Relaxed surfaces of CsS3Se3 (P-1)

Miller indices refer to the conventional cell with roughly a = 6.1 Å, b = 5.4 Å, c = 29.0 Å, alpha = 104.0°, beta = 96.5°, gamma = 69.8°. A slab's termination, or an adsorbate's site, needn't be the most stable one. Unless it was free, the lattice is the bulk crystal's, which may come from another functional.

A (01-3) slab (12 Cs, 36 S and 36 Se atoms), relaxed in r2SCAN+rVV10 with the first 39 atoms held:
84
Lattice="6.1047 0 0 -3.8838 29.5162 0 0 0 32.3322" pbc="T T F"
Cs 1.509 9.132 13.02
S -1.126 12.334 13.476
S 2.905 12.364 13.57
S 2.225 15.627 13.635
Se 4.459 6.456 13.805
Se 3.695 4.223 14.053
Se 1.369 22.043 14.149
Se -0.341 3.113 14.482
Se -2.728 20.816 14.542
Se 2.609 18.566 14.63
S 2.25 13.922 14.758
S 4.741 9.405 15.001
S -0.489 11.241 15.136
Cs -0.857 15.867 15.364
Cs -2.258 24.706 15.57
S -2.626 29.332 15.797
S 2.132 1.652 15.932
S 0.741 26.651 16.175
Se 0.381 22.007 16.303
Se -0.386 19.757 16.391
Se 1.11 7.944 16.451
Se 1.621 18.53 16.785
Se 3.179 6.833 16.88
Se 2.415 4.601 17.128
S 0.765 24.946 17.298
S 0.085 28.209 17.363
S -1.989 28.239 17.457
Cs 5.365 1.925 17.913
Cs 3.363 10.712 17.85
S 0.728 13.914 18.307
S -1.345 13.944 18.4
S -2.026 17.206 18.465
Se 0.209 8.035 18.635
Se -0.556 5.803 18.883
Se -2.881 23.622 18.979
Se 1.513 4.693 19.312
Se -0.874 22.395 19.372
Se -1.642 20.146 19.46
S -2.001 15.501 19.588
Cs -0.233 7.85 8.436
S 3.004 10.941 8.634
S 0.927 11.091 8.745
S 0.175 14.329 8.843
Se -0.54 20.613 9.361
Se 0.707 17.113 9.739
Se 1.449 19.406 9.686
S 0.303 12.637 9.961
S 2.879 7.914 10.06
S 3.629 9.81 10.259
Cs 3.266 14.427 10.453
Cs 2.006 23.368 10.835
S 1.729 27.788 11.138
S 0.366 0.095 11.158
S -1.06 25.137 11.409
Se -1.523 20.541 11.521
Se -0.786 6.347 11.604
Se -2.274 18.269 11.55
Se 1.271 5.203 11.912
Se -0.266 17.041 11.881
Se 0.468 2.967 12.276
S -1.05 23.391 12.485
S -1.64 26.666 12.669
S 2.392 26.731 12.808
Cs 3.458 0.487 12.886
S 0.511 10.989 19.882
S 1.356 12.835 19.975
Cs 1.012 17.364 20.142
Cs -0.335 26.272 20.462
S 3.14 1.358 20.669
S 3.951 3.236 20.803
S -3.481 28.105 20.895
Se 2.255 23.622 21.125
Se 2.983 9.582 21.299
Se 1.499 21.333 21.259
Se -2.621 20.123 21.618
Se -1.042 8.465 21.717
Se 4.271 6.233 21.926
S -3.353 26.419 22.029
S 5.909 0.157 22.101
S 3.842 0.259 22.286
Cs 0.976 3.503 22.604
Se 2.136 9.671 23.466
Se 1.349 7.487 23.765
Se 3.35 6.276 24.115

A (01-1) slab (12 Cs, 36 S and 36 Se atoms), relaxed in r2SCAN+rVV10 with the first 49 atoms held:
84
Lattice="6.1047 0 0 -1.4873 28.0716 0 0 0 34.0505" pbc="T T F"
Se 0.751 1.174 13.085
Cs 3.905 3.957 13.269
S 3.042 24.003 13.428
Se 3.919 14.582 13.64
Se 1.912 15.87 13.692
S 4.878 20.732 13.754
S 2.804 20.728 13.852
S 1.271 6.806 14.799
S 5.302 6.802 14.897
Se 2.163 11.665 14.959
Se 0.156 12.952 15.011
S 1.033 3.531 15.222
Cs 0.17 23.577 15.382
Se 3.324 26.36 15.566
Se 0.923 15.094 15.703
Cs 4.389 17.882 15.943
S 1.908 5.209 15.981
Se 5.576 0.47 16.102
Se 3.506 1.66 16.081
S 4.621 9.843 16.081
S 4.646 7.856 16.549
S 1.283 19.499 17.181
S 1.308 17.512 17.648
Se 2.423 25.695 17.649
Se 0.353 26.885 17.627
S 4.021 22.146 17.748
Cs 1.54 9.473 17.786
Se 5.006 12.261 18.026
Se 2.605 0.995 18.163
Cs 5.759 3.778 18.347
S -1.209 23.824 18.507
Se -0.332 14.403 18.718
Se 3.766 15.69 18.771
S 0.627 20.553 18.832
S 4.658 20.549 18.931
S 3.125 6.627 19.878
S 1.051 6.623 19.976
Se 4.017 11.486 20.037
Se 2.01 12.773 20.09
S 2.887 3.352 20.301
Cs 2.024 23.398 20.461
Se -0.927 26.181 20.645
Se 2.778 14.915 20.782
Cs 0.139 17.703 21.022
S 3.762 5.03 21.06
Se 1.325 0.291 21.181
Se 5.361 1.481 21.16
S 0.371 9.664 21.16
S 0.395 7.677 21.627
Cs 2.167 4.284 8.512
S 5.592 7.11 9.715
S 3.511 7.242 9.698
S 5.278 3.795 10.049
Se 1.432 26.519 10.47
Se 3.674 0.64 10.859
S -0.028 5.475 10.904
Se 1.598 1.81 10.962
S 2.634 10.136 11.092
Cs 2.393 18.395 11.094
S 2.778 8.138 11.407
S -0.646 19.711 12.053
S -0.697 17.697 12.417
Se 0.594 25.897 12.554
Se 4.613 27.054 12.553
Cs -0.392 9.7 12.663
S 2.183 22.33 12.672
Se 3.146 12.43 12.963
S 3.086 19.196 22.545
Cs 3.422 9.157 22.735
S 3.208 17.18 22.75
S -0.185 21.807 22.773
Se 4.316 25.543 22.765
Se 2.256 26.738 22.846
Se 0.856 12.048 23.063
Se 4.503 0.856 23.235
S 0.619 23.462 23.663
Se 1.649 14.171 23.795
Se -0.368 15.446 23.892
S 0.151 20.153 24.003
S 2.213 20.002 24.232
Se -0.13 11.229 25.079
Se 4.008 12.529 25.209
Cs 3.736 22.994 25.188
Se 4.822 14.627 25.871

A (11-4) slab (12 Cs, 36 S and 36 Se atoms), relaxed in r2SCAN+rVV10:
84
Lattice="6.6251 0 0 -1.6956 30.621 0 0 0 28.2103" pbc="T T F"
Se 5.782 7.256 8.286
Se 1.523 22.703 8.366
S 3.047 12.756 8.593
S 3.045 27.973 8.64
Se 3.564 6.895 9.01
Cs 0.684 15.604 9.001
Se -0.722 19.858 8.957
S 4.757 27.047 8.985
Se 3.449 4.544 9.129
Se -0.677 22.218 9.06
S 4.582 25.2 9.72
S 1.988 9.84 9.863
S 3.847 16.834 9.856
S -0.045 30.11 9.859
S 1.96 11.86 10.003
Cs 4.981 0.504 10.224
S 1.684 1.485 10.191
Se 0.389 6.784 10.238
Se 2.76 19.708 10.176
Se 0.283 4.41 10.297
Se 2.755 22.094 10.279
Cs 5.312 10.5 10.478
Cs 1.304 25.866 10.739
Se 0.533 19.235 10.872
Se 4.695 4.142 11.11
S 4.864 13.981 11.215
S 3.372 15.412 11.243
S -0.614 29.171 11.647
S -0.272 14.516 12.567
Se 2.899 9.078 12.67
Se -1.313 24.498 12.773
S 2.404 28.545 13
Cs 4.507 18.084 13.109
S 0.753 29.784 13.082
Se 0.714 8.757 13.519
Se 3.113 21.687 13.53
Cs 2.287 2.727 13.587
Se 0.618 6.398 13.571
Se 3.124 24.068 13.572
S 5.63 1.399 13.84
S 5.624 3.414 14.144
S 5.834 11.599 14.067
S 1.148 18.76 14.117
S 1.989 26.875 14.093
S 5.827 13.615 14.37
Se 4.214 8.616 14.639
Cs 2.545 12.286 14.624
Se 0.013 21.567 14.638
Se 4.118 6.257 14.692
Se 0.024 23.948 14.681
S 2.384 15.851 15.129
Cs -1.37 27.55 15.101
S 0.733 17.089 15.211
Se 4.45 21.136 15.437
Se 1.933 5.936 15.54
S 5.105 0.497 15.644
S 3.751 16.463 16.563
S -0.031 1.032 16.996
S -0.235 30.222 16.968
Se 0.138 10.871 17.1
Se 2.605 26.399 17.339
Cs 1.833 19.768 17.472
Cs 6.146 4.514 17.732
Se 4.55 10.603 17.913
Se 0.382 23.541 17.931
Se 4.444 8.229 17.972
S 3.149 13.528 18.019
Cs -0.149 14.509 17.986
Se 0.377 25.927 18.035
S 2.873 3.154 18.208
S 2.844 5.173 18.348
S 3.182 15.525 18.351
S -0.71 28.801 18.355
S 5.18 20.435 18.49
Se 1.384 10.469 19.081
Se 1.269 8.118 19.201
S 5.005 18.587 19.226
Se 3.814 23.417 19.15
Cs 2.453 30.03 19.209
Se 3.859 25.776 19.253
S 1.786 2.258 19.618
S 0.092 17.662 19.571
Se 1.614 22.931 19.844
Se 5.676 7.758 19.924

A (103) slab (12 Cs, 36 S and 36 Se atoms), relaxed in r2SCAN+rVV10 with the first 52 atoms held:
84
Lattice="5.4095 0 0 -3.1028 33.4749 0 0 0 34.019" pbc="T T F"
S 1.993 22.51 12.648
Se 0.814 16.847 12.861
Se -0.657 28.735 12.868
Cs 3.452 2.706 12.988
Cs 0.203 9.48 12.996
S 2.771 19.378 13.484
Se 0.975 13.201 13.59
S -1.417 24.988 13.607
Se 0.111 30.78 13.831
S 3.012 6.756 13.889
S 2.612 23.59 14.309
Se -2.999 33.041 14.368
S 1.631 5.358 14.591
Se -0.76 17.145 14.608
S 2.853 10.968 14.715
Cs 0.011 20.866 15.202
Cs 2.172 27.64 15.211
Se 0.872 1.611 15.33
Se -0.6 13.499 15.337
S 3.63 7.836 15.55
S 2.34 9.405 15.924
S 2.587 4.248 16.008
Se -2.306 31.504 16.038
Se 0.081 15.609 16.217
Se 2.226 17.866 16.788
Se 4.613 1.971 16.967
S -0.281 29.227 16.996
S -0.033 24.07 17.081
S -1.324 25.638 17.455
Se 2.907 19.976 17.667
Se 1.435 31.864 17.674
Cs 0.134 5.835 17.794
Cs 2.296 12.609 17.802
S -0.546 22.507 18.29
Se 3.067 16.33 18.396
S 0.676 28.117 18.413
Se 5.306 0.434 18.637
S -0.305 9.884 18.695
S -0.705 26.719 19.116
Se 2.196 2.695 19.174
S 3.723 8.487 19.398
Se 1.332 20.274 19.414
S -0.464 14.097 19.521
Cs 2.103 23.994 20.008
Cs -1.145 30.768 20.017
Se 2.964 4.74 20.136
Se 1.492 16.627 20.144
S 0.313 10.965 20.356
S -0.977 12.534 20.73
Se 2.889 1.158 20.844
S 4.68 7.376 20.814
Se 2.174 18.737 21.023
Cs 3.418 6.184 8.52
S 0.99 3.691 9.314
Se 0.272 29.952 9.531
S 5.036 2.228 9.831
S 0.616 7.872 9.837
Se 1.079 31.982 10.485
Cs 0.247 24.728 10.628
S 1.4 4.835 11.025
S 0.485 1.064 11.248
S 0.084 6.42 11.174
Se 0.964 28.433 11.173
Se 0.133 14.745 12.009
Se -0.576 32.313 12.122
S 3.22 20.898 12.231
S -2.378 26.102 12.186
Se 1.351 5.031 21.84
Se -1.153 20.964 21.777
S 2.188 27.109 21.813
S 1.828 32.418 21.755
S 0.868 28.685 22.004
Cs 2.056 8.734 22.386
Se 1.241 1.476 22.501
Se -0.382 23.116 22.472
S 1.638 25.644 23.128
S -2.728 31.257 23.179
Se -0.09 19.575 23.358
Se 2.056 3.498 23.463
S 1.302 29.815 23.712
Se -1.666 23.485 24.42
Cs -1.142 27.264 24.531
Se -1.395 19.975 25.272
Se -0.595 22.067 25.962

A (101) slab (8 Cs, 24 S and 24 Se atoms), relaxed in r2SCAN+rVV10 with the first 24 atoms held:
56
Lattice="5.4095 0 0 -1.878 28.8649 0 0 0 29.8992" pbc="T T F"
Se -1.082 27.162 12.884
S 0.944 24.695 13.03
Se 3.398 13.463 13.333
Se 0.872 1.909 13.41
S 3.012 7.24 13.764
Cs 0.203 10.107 13.829
S 1.631 5.688 13.961
S 1.901 23.177 13.996
Cs 3.328 18.758 14.127
S 0.52 21.625 14.193
Se 2.66 26.955 14.547
Se 0.133 15.402 14.624
S 2.587 4.17 14.927
Se 4.613 1.703 15.073
Se 0.975 13.417 15.629
S 3.63 7.706 15.69
S 2.853 10.937 15.945
Se 3.428 28.563 16.135
Se 0.814 17.098 16.155
Cs 0.08 25.142 16.391
S 2.34 9.061 16.565
S 3.284 21.153 16.966
Cs 0.134 5.072 17.139
Se -0.6 13.116 17.375
S -0.151 3.996 8.526
S 1.112 5.645 8.496
Cs 3.405 8.524 8.534
Se 3.163 14.102 9.023
S 0.755 2.464 9.476
Se 4.044 12.133 9.945
S 0.635 9.511 10.36
S 1.47 6.264 10.462
Se 4.052 15.732 10.497
S 0.107 7.682 11.106
Cs 3.575 23.935 11.08
S 1.094 19.704 11.353
Cs 3.568 3.655 11.539
Se 0.225 0.331 11.747
Se 2.652 11.785 11.816
S 0.625 17.868 12.058
Se 2.567 15.464 12.307
S -0.109 21.113 12.264
Se 2.172 1.638 17.463
S 2.789 19.288 17.628
S 1.929 22.515 17.71
Se -0.62 16.709 17.993
S 3.004 26.12 18.554
Se 0.939 28.476 18.568
Se 0.233 14.725 18.903
Se 2.922 3.221 19.052
Cs 0.009 20.162 19.517
S -1.575 24.558 19.551
S 2.414 23.064 19.666
Se -0.783 28.284 20.16
Se 1.326 3.019 20.766
Se 1.895 0.992 21.762

A (01-3) slab (12 Cs, 36 S and 36 Se atoms), relaxed in r2SCAN+rVV10 with the first 39 atoms held:
84
Lattice="6.1047 0 0 -3.8838 29.5162 0 0 0 32.0853" pbc="T T F"
Cs 1.54 12.707 12.814
Cs 0.139 21.547 13.02
S -0.229 26.172 13.248
S 0.645 28.009 13.383
S -2.968 23.492 13.626
Se 2.01 16.598 13.841
Se 2.778 18.848 13.754
Se 3.506 4.785 13.902
Se 4.017 15.371 14.235
Se 5.576 3.674 14.331
Se 4.811 1.442 14.578
S 3.162 21.787 14.748
S 2.481 25.049 14.814
S 0.408 25.08 14.907
Cs -0.345 7.553 15.301
Cs -2.227 28.282 15.364
S 3.125 10.755 15.757
S 1.051 10.785 15.851
S 0.371 14.047 15.916
Se 2.605 4.876 16.086
Se 1.841 2.644 16.333
Se -0.485 20.463 16.429
Se 3.91 1.534 16.763
Se 1.522 19.236 16.823
Se 0.755 16.987 16.91
S 0.395 12.342 17.039
S 2.887 7.826 17.282
S 3.762 9.662 17.417
Cs 3.394 14.287 17.644
Cs 1.993 23.127 17.85
S 1.625 27.752 18.078
S 0.278 0.072 18.213
S -1.114 25.072 18.456
Se -1.473 20.427 18.584
Se -0.744 6.364 18.732
Se -2.24 18.178 18.671
Se -0.233 16.951 19.065
Se 1.325 5.254 19.161
Se 0.56 3.021 19.409
Cs -1.915 20.753 8.388
S -1.13 26.575 8.527
S -2.025 24.771 8.622
S 1.152 22.229 8.946
Se 1.603 3.327 9.085
Se 3.623 2.156 9.336
Se -1.063 29.404 9.595
S 1.101 20.373 9.808
S 0.64 23.693 10.305
Cs 1.921 26.987 10.265
S -1.448 23.834 10.388
Cs 4.053 5.974 10.598
S 1.27 9.176 10.936
S -0.8 9.258 11.102
S -1.539 12.505 11.228
Se 0.752 3.34 11.294
Se -0.015 1.094 11.511
Se -2.388 18.86 11.574
Se -1.81 29.487 11.823
Se -0.372 17.662 11.911
Se -1.104 15.39 12.095
S -1.411 10.804 12.328
S 1.085 6.228 12.445
S 1.945 8.087 12.572
S -1.054 23.343 19.53
S -1.792 26.591 19.682
S 2.243 26.649 19.739
Cs 3.413 0.389 20.072
Cs 1.529 8.991 20.289
S -1.273 12.23 20.396
S 2.763 12.316 20.543
S 2.217 15.597 20.76
Se 4.575 6.528 20.947
Se 3.777 4.263 21.287
Se 1.437 22.014 21.311
Se -0.321 3.086 21.605
Se -2.657 20.783 21.648
Se 2.673 18.534 21.691
S 2.213 13.842 21.818
S 4.583 9.331 22.007
S -0.624 11.135 22.051
Cs -0.847 15.632 22.379
Se -0.293 19.722 23.53
Se 0.522 21.92 23.452
Se 1.672 18.457 23.857

A (01-2) slab (12 Cs, 36 S and 36 Se atoms), relaxed in r2SCAN+rVV10:
84
Lattice="6.1047 0 0 0.3668 28.3511 0 0 0 34.7854" pbc="T T F"
Cs 2.243 19.518 8.603
S 2.236 23.235 9.441
S 5.321 20.798 9.535
S 3.119 25.046 9.549
S 5.24 18.794 9.952
Se 3.176 27.733 11.046
Se 2.939 13.565 11.085
S 2.68 22.14 11.143
Se 3.586 1.659 11.203
Se 1.567 2.855 11.213
Se 1.69 17.015 11.238
S 4.784 21.944 11.155
Se 3.72 15.768 11.289
Cs 6.171 25.247 11.251
Se 6.115 14.343 13.071
Se 6.094 0.2 13.195
Se 2.043 13.112 13.188
Cs 3.979 5.092 13.311
Se 2.462 27.398 13.263
Se 0.746 2.449 13.397
Se 0.787 16.559 13.399
Cs 4.231 19.226 13.361
S 1.171 8.193 14.081
S 4.081 23.894 14.075
S 5.206 8.28 14.211
S 1.16 21.134 14.333
S 4.888 25.731 14.48
S 4.546 11.513 14.684
S 1.156 19.231 15.067
S 1.019 5.054 15.174
S 1.826 6.898 15.567
S 4.594 9.694 15.586
S 4.494 22.632 15.66
S 0.473 22.436 15.772
Se 4.991 14.141 16.173
Se 5.175 28.312 16.262
Se 3.494 3.36 16.371
Cs 1.496 11.409 16.386
Se 5.576 2.197 16.509
Se 5.747 16.382 16.538
Se 3.715 17.621 16.483
Cs 1.957 25.557 16.461
Se 2.036 14.903 18.247
Se 1.84 0.737 18.277
Cs 5.826 5.728 18.324
Se 4.068 13.665 18.302
Cs 6.287 19.877 18.4
Se 4.289 27.925 18.415
Se 2.608 2.974 18.524
Se 2.792 17.144 18.612
S 1.205 8.849 19.013
S 3.289 8.653 19.125
S 3.189 21.592 19.199
S 5.957 24.387 19.219
S 0.659 26.231 19.611
S 0.523 12.055 19.718
S 3.237 19.772 20.101
S 2.895 5.554 20.305
S 0.518 10.151 20.452
S 2.578 23.005 20.575
S 3.702 7.392 20.711
S 0.507 23.092 20.705
Se 0.565 0.485 21.388
Cs 3.552 12.06 21.425
Se 0.892 14.726 21.387
Se 5.322 3.887 21.523
Cs 3.804 26.194 21.474
Se 1.323 2.734 21.59
Se 5.74 18.174 21.598
Se 1.668 16.942 21.714
Cs 1.612 6.038 23.534
Se 6.093 14.271 23.548
Se 4.064 15.517 23.497
Se 5.85 0.079 23.572
Se 3.83 1.275 23.582
S 5.103 9.146 23.643
S 2.999 9.341 23.63
Se 4.607 3.553 23.739
Se 4.844 17.721 23.7
S 2.544 12.492 24.834
S 4.664 6.24 25.237
S 2.462 10.488 25.25
S 5.548 8.05 25.344
Cs 5.541 11.768 26.182

A (01-1) slab (12 Cs, 36 S and 36 Se atoms), relaxed in r2SCAN+rVV10 with the first 46 atoms held:
84
Lattice="6.1047 0 0 -1.4873 28.0716 0 0 0 33.8362" pbc="T T F"
Se 5.174 15.273 13.029
S 0.054 5.388 13.307
Cs 2.535 18.061 13.269
Se 3.721 0.649 13.428
Se 1.652 1.839 13.406
S 2.767 10.022 13.407
S 2.792 8.035 13.874
S -0.571 19.678 14.506
S -0.546 17.691 14.974
Se 0.568 25.874 14.974
Se 4.604 27.064 14.953
Cs -0.314 9.653 15.112
S 2.167 22.325 15.074
Se 3.151 12.44 15.352
Se 0.751 1.174 15.489
Cs 3.905 3.957 15.673
S 3.042 24.003 15.833
Se 3.919 14.582 16.044
Se 1.912 15.87 16.096
S 4.878 20.732 16.158
S 2.804 20.728 16.256
S 1.271 6.806 17.203
S 5.302 6.802 17.301
Se 2.163 11.665 17.363
Se 0.156 12.952 17.415
S 1.033 3.531 17.627
Cs 0.17 23.577 17.786
Se 3.324 26.36 17.97
Se 0.923 15.094 18.107
Cs 4.389 17.882 18.347
S 1.908 5.209 18.385
Se 5.576 0.47 18.506
Se 3.506 1.66 18.485
S 4.621 9.843 18.485
S 4.646 7.856 18.953
S 1.283 19.499 19.585
Se 0.353 26.885 20.032
S 1.308 17.512 20.053
Se 2.423 25.695 20.053
Cs 1.54 9.473 20.19
S 4.021 22.146 20.153
Se 5.006 12.261 20.431
Se 2.605 0.995 20.568
Cs 5.759 3.778 20.751
S -1.209 23.824 20.911
Se -0.332 14.403 21.122
Cs 0.471 18.909 8.656
S 3.54 20.07 9.66
S 3.489 18.029 9.832
Se 1.202 12.682 10.242
S 0.373 22.538 10.208
S 1.21 24.298 10.723
Se 1.997 14.811 10.82
Cs 2.206 4.157 10.86
Se -0.023 16.059 10.97
S 3.049 20.983 11.439
S 0.957 21.097 11.58
S 5.557 7.004 12.138
S 3.482 7.028 12.212
Se 0.302 11.884 12.241
Se 4.387 13.137 12.343
S 5.334 3.699 12.492
Cs 4.328 24.073 12.543
Se 1.416 26.542 12.891
Se 3.748 15.652 21.213
S 0.616 20.534 21.243
S 4.653 20.546 21.335
S 3.235 6.402 22.039
S 1.126 6.586 22.114
Se 4.085 11.477 22.482
Se 2.061 12.72 22.624
Cs 1.939 23.46 22.741
S 2.951 3.213 22.879
Se -0.877 26.205 23.033
Se 2.849 14.849 23.21
S 3.726 4.997 23.46
Se 1.405 0.293 23.625
Se 5.418 1.487 23.614
S 0.653 9.555 23.669
S 0.604 7.519 23.865
Cs 3.669 8.722 24.896
Se 4.329 25.474 25.108
Se 2.321 26.721 25.211
Se 4.582 0.806 25.679

A (11-2) slab (12 Cs, 36 S and 36 Se atoms), relaxed in r2SCAN+rVV10 with the first 32 atoms held:
84
Lattice="6.6251 0 0 -2.9038 28.2044 0 0 0 30.403" pbc="T T F"
Cs 0.291 4.414 12.53
Cs -1.072 18.532 12.848
Cs 2.085 10.155 12.898
S 4.049 22.915 13.177
Cs 0.722 24.273 13.216
S 5.379 10.592 14.121
S 4.073 24.724 14.114
Se 4.443 2.389 14.297
S 0.016 7.511 14.271
Se 0.71 13.697 14.303
Se 2.926 16.596 14.44
Se -0.792 27.795 14.364
S 3.508 21.501 14.612
S 4.983 8.671 14.686
Se 2.25 1.869 15.014
Se 0.73 15.952 15.059
Se 4.2 13.217 15.344
Se 2.679 27.301 15.389
S -0.053 20.499 15.717
S 1.422 7.669 15.791
Se 5.722 1.375 16.039
Se 2.003 12.574 15.963
Se 4.219 15.472 16.1
S -1.712 21.659 16.132
Se 0.487 26.78 16.106
S 0.856 4.445 16.289
S -0.449 18.577 16.282
Cs 4.208 4.897 17.188
S 0.881 6.255 17.226
Cs 2.845 19.015 17.505
Cs -0.624 10.637 17.555
Cs -1.987 24.756 17.873
Cs 1.508 17.795 8.454
S 0.202 22.362 8.548
S 0.404 10.123 9.274
S 0.227 24.205 9.386
Se 0.669 2.011 9.534
Se 3.329 12.97 9.506
Cs 3.529 23.297 9.496
Se 2.03 27.4 9.599
Se -1.168 15.943 9.71
S 1.806 7.147 9.954
S -0.321 20.983 10.039
Se 5.078 1.494 10.149
Se 3.221 15.201 10.284
S 0.261 8.438 10.451
Se 0.229 12.195 10.455
Se -1.148 26.928 10.682
S 2.734 19.979 11.047
S 3.541 7.266 11.104
Se 4.613 11.944 11.184
Se 1.908 1.02 11.276
Se 0.265 14.972 11.298
Se 3.258 26.453 11.391
S 1.119 21.178 11.528
S 2.285 18.079 11.61
S 3.564 3.978 11.755
S 3.461 5.832 12.613
S 1.469 23.338 17.79
S 1.365 25.192 18.648
S 2.644 11.091 18.793
S 3.811 7.992 18.875
Se 1.671 2.717 19.012
Se 4.665 14.198 19.105
Se 3.021 28.149 19.127
Se 0.316 17.226 19.219
S 1.388 21.904 19.299
S 2.195 9.19 19.356
Se 6.078 2.241 19.721
Se 4.701 16.975 19.948
S -1.957 20.732 19.952
Se 1.709 13.969 20.119
Se -0.148 27.675 20.254
S 5.25 8.187 20.364
S 3.124 22.023 20.449
Se -0.528 13.226 20.693
Se 2.899 1.769 20.804
Cs 1.4 5.873 20.907
Se 1.6 16.199 20.897
Se -2.364 27.159 20.869
S 4.702 4.964 21.017
S 4.526 19.046 21.129
S 4.728 6.808 21.855
Cs 3.422 11.375 21.949

A (01-3) slab (12 Cs, 36 S and 36 Se atoms), relaxed in r2SCAN+rVV10 with the first 34 atoms held:
84
Lattice="6.1047 0 0 -3.8838 29.5162 0 0 0 30.6643" pbc="T T F"
S 1.033 6.246 12.452
S 1.908 8.082 12.587
Cs 1.54 12.707 12.814
Cs 0.139 21.547 13.02
S -0.229 26.172 13.248
S 0.645 28.009 13.383
S -2.968 23.492 13.626
Se 2.01 16.598 13.841
Se 2.778 18.848 13.754
Se 3.506 4.785 13.902
Se 4.017 15.371 14.235
Se 5.576 3.674 14.331
Se 4.811 1.442 14.578
S 3.162 21.787 14.748
S 2.481 25.049 14.814
S 0.408 25.08 14.907
Cs -0.345 7.553 15.301
Cs -2.227 28.282 15.364
S 3.125 10.755 15.757
S 1.051 10.785 15.851
S 0.371 14.047 15.916
Se 2.605 4.876 16.086
Se 1.841 2.644 16.333
Se -0.485 20.463 16.429
Se 3.91 1.534 16.763
Se 1.522 19.236 16.823
Se 0.755 16.987 16.91
S 0.395 12.342 17.039
S 2.887 7.826 17.282
S 3.762 9.662 17.417
Cs 3.394 14.287 17.644
Cs 1.993 23.127 17.85
S 1.625 27.752 18.078
S 0.278 0.072 18.213
S -1.055 25.005 8.609
Cs -1.987 16.668 8.811
Se 3.867 12.484 8.946
Se 1.389 3.225 8.956
Se 1.556 12.819 8.991
S 1.805 21.483 9.044
Se 3.462 2.169 9.178
S -0.256 26.751 9.323
Se -1.021 29.284 9.667
Se 1.144 14.972 9.756
S -0.787 23.549 10.037
S 1.444 19.785 10.107
S 1.278 23.133 10.145
Cs 3.898 5.683 10.516
S -0.586 9.082 10.556
S 1.434 9.18 10.852
S -1.428 12.299 11.026
Cs -3.36 26.254 11.055
Se 0.622 3.287 11.194
Se -0.082 1.04 11.482
Se 3.609 18.916 11.524
S 4.489 10.382 11.785
Se 2.037 0.036 11.868
Se -0.249 17.618 11.898
Se -0.989 15.403 12.144
Se -1.583 20.431 18.521
Se -0.725 6.282 18.796
Se -2.323 18.217 18.766
S -0.956 25.452 18.879
Se -0.077 16.918 19.14
Se 1.394 5.278 19.182
Se 0.69 3.031 19.47
Cs 0.788 9.58 19.609
S -1.144 23.535 19.638
S 2.099 26.655 19.812
Cs 3.519 0.635 20.148
S -1.986 26.753 20.109
S 2.254 12.702 20.519
S 4.319 12.286 20.627
S 2.089 16.049 20.557
Se 2.389 20.863 20.909
Se 4.553 6.55 20.997
S 3.788 9.083 21.342
Se 3.954 4.149 21.487
S 1.728 14.352 21.62
Se -0.078 3.093 21.708
Se 1.977 23.016 21.674
Se -0.335 23.35 21.719
Cs -0.586 19.166 21.853
S 4.587 10.829 22.055

A (103) slab (12 Cs, 36 S and 36 Se atoms), relaxed in r2SCAN+rVV10 with the first 32 atoms held:
84
Lattice="5.4095 0 0 -3.1028 33.4749 0 0 0 31.2191" pbc="T T F"
Se 0.111 30.78 12.938
S 3.012 6.756 12.996
S 2.612 23.59 13.417
Se -2.999 33.041 13.475
S 1.631 5.358 13.699
Se -0.76 17.145 13.715
S 2.853 10.968 13.822
Cs 0.011 20.866 14.309
Cs 2.172 27.64 14.318
Se 0.872 1.611 14.437
Se -0.6 13.499 14.445
S 3.63 7.836 14.657
S 2.34 9.405 15.031
S 2.587 4.248 15.116
Se -2.306 31.504 15.145
Se 0.081 15.609 15.324
Se 2.226 17.866 15.895
Se 4.613 1.971 16.074
S -0.281 29.227 16.104
S -0.033 24.07 16.188
S -1.324 25.638 16.562
Se 2.907 19.976 16.774
Se 1.435 31.864 16.782
Cs 0.134 5.835 16.901
Cs 2.296 12.609 16.91
S -0.546 22.507 17.397
Se 3.067 16.33 17.504
S 0.676 28.117 17.521
Se 5.306 0.434 17.744
S -0.305 9.884 17.802
S -0.705 26.719 18.223
Se 2.196 2.695 18.281
S 2.073 8.149 8.188
Se 0.39 30.167 8.631
S 0.484 2.544 8.934
S 0.409 7.186 8.902
S 1.818 4.098 9.005
Se -0.617 12.36 9.153
Se 2.576 11.698 9.554
Cs 0.277 24.89 9.74
Se 1.117 32.165 9.667
Se 2.864 9.368 9.876
Cs 3.24 16.93 9.939
S 1.079 5.698 10.167
Se 1.085 28.576 10.208
S 0.789 1.296 10.515
Se -0.049 14.279 10.839
S 3.384 21.081 11.231
S -2.371 26.116 11.322
Se -0.567 32.443 11.288
S 2.028 22.555 11.711
Se 0.669 16.684 11.935
Se -0.577 28.786 11.89
Cs 3.592 2.874 11.99
Cs 0.189 9.454 12.209
S 2.895 19.423 12.305
Se 0.858 13.03 12.662
S -1.424 25.016 12.757
S 3.731 8.459 18.463
Se 1.448 20.445 18.557
S -0.588 14.052 18.914
Cs 2.117 24.021 19.01
Cs -1.286 30.601 19.229
Se 2.884 4.689 19.329
Se 1.638 16.79 19.284
S 0.278 10.92 19.508
Se 2.874 1.031 19.931
S 4.678 7.358 19.897
S -1.077 12.394 19.988
Se 2.356 19.196 20.381
S 1.518 32.179 20.704
Se 1.222 4.899 21.012
S 1.227 27.776 21.052
Cs -0.933 16.545 21.28
Se -0.558 24.107 21.343
Cs 2.03 8.585 21.48
Se 1.19 1.31 21.552
Se -0.27 21.777 21.665
Se 2.924 21.115 22.066
S 0.489 29.377 22.214
S 1.898 26.289 22.317
S 1.822 30.93 22.286
Se 1.917 3.308 22.588
S 0.234 25.326 23.032

A (001) slab (4 Cs, 12 S and 12 Se atoms), relaxed in r2SCAN+rVV10 with the first 18 atoms held:
28
Lattice="5.4095 0 0 2.0923 5.7349 0 0 0 42.8539" pbc="T T F"
S 2.34 4.646 13.229
S 3.012 1.495 14.34
S 3.63 3.477 14.34
S 1.631 1.322 15.894
Cs 5.544 4.266 17.241
S 2.587 1.903 17.598
Se 2.964 5.632 19.437
Se 4.613 1.465 20.029
Se 2.196 3.709 20.626
Se 5.306 2.026 22.228
Se 2.889 4.27 22.825
Se 4.538 0.103 23.417
S 4.914 3.832 25.256
Cs 1.958 1.469 25.613
S 5.871 4.413 26.96
S 3.871 2.258 28.514
S 4.49 4.239 28.514
S 5.162 1.089 29.625
Se 3.94 1.656 8.475
Se 2.677 3.531 9.079
Se 5.728 5.662 10.07
S 3.699 4.776 10.661
Cs 5.86 2.133 11.96
Cs 1.642 3.602 30.894
S 3.803 0.959 32.193
Se 1.774 0.073 32.784
Se 4.825 2.204 33.775
Se 3.562 4.079 34.379
